Relaxed crystal structures

MgTi2O4 (I41/a), relaxed in r2SCAN+U:
{"group": "I4_1/a", "origin": 2, "cell": {"a": 6.038, "c": 8.625}, "sites": [["Mg", "4a", 0, 0.25, 0.125], ["Ti", "8d", 0, 0, 0.5], ["O", "16f", 0.0116, 0.0211, 0.7442]]}

TiV2O4 (Imma), relaxed in r2SCAN+U:
{"group": "Imma", "cell": {"a": 5.99, "b": 6.104, "c": 8.494}, "sites": [["V", "4e", 0, 0.25, 0.1288], ["Ti", "4b", 0, 0, 0.5], ["V", "4d", 0.25, 0.25, 0.75], ["O", "8h", 0, 0.005, 0.741], ["O", "8i", 0.2652, 0.25, 0.9995]]}

Li4Ti2V3O9 (C2/m), relaxed in r2SCAN+U:
{"group": "C2/m", "cell": {"a": 4.99, "b": 9.065, "c": 7.169, "beta": 89.26}, "sites": [["V", "2a", 0, 0, 0], ["V", "4g", 0, 0.3293, 0], ["Ti", "4i", 0.325, 0, 0.3356], ["Li", "8j", 0.333, 0.3298, 0.343], ["O", "4i", 0.6466, 0, 0.1682], ["O", "8j", 0.1629, 0.1601, 0.1787], ["O", "2c", 0, 0, 0.5], ["O", "4h", 0, 0.3553, 0.5]]}

Li2TiVO4 (P2/m), relaxed in r2SCAN+U:
{"group": "P2/m", "cell": {"a": 5.065, "b": 2.953, "c": 9.885, "beta": 100.45}, "sites": [["V", "1a", 0, 0, 0], ["V", "1e", 0.5, 0.5, 0], ["Ti", "2m", 0.7749, 0, 0.2662], ["Li", "2n", 0.2638, 0.5, 0.2651], ["Li", "1g", 0.5, 0, 0.5], ["Li", "1f", 0, 0.5, 0.5], ["O", "2m", 0.3935, 0, 0.1245], ["O", "2n", 0.8727, 0.5, 0.1322], ["O", "2m", 0.1057, 0, 0.3667], ["O", "2n", 0.6377, 0.5, 0.3654]]}
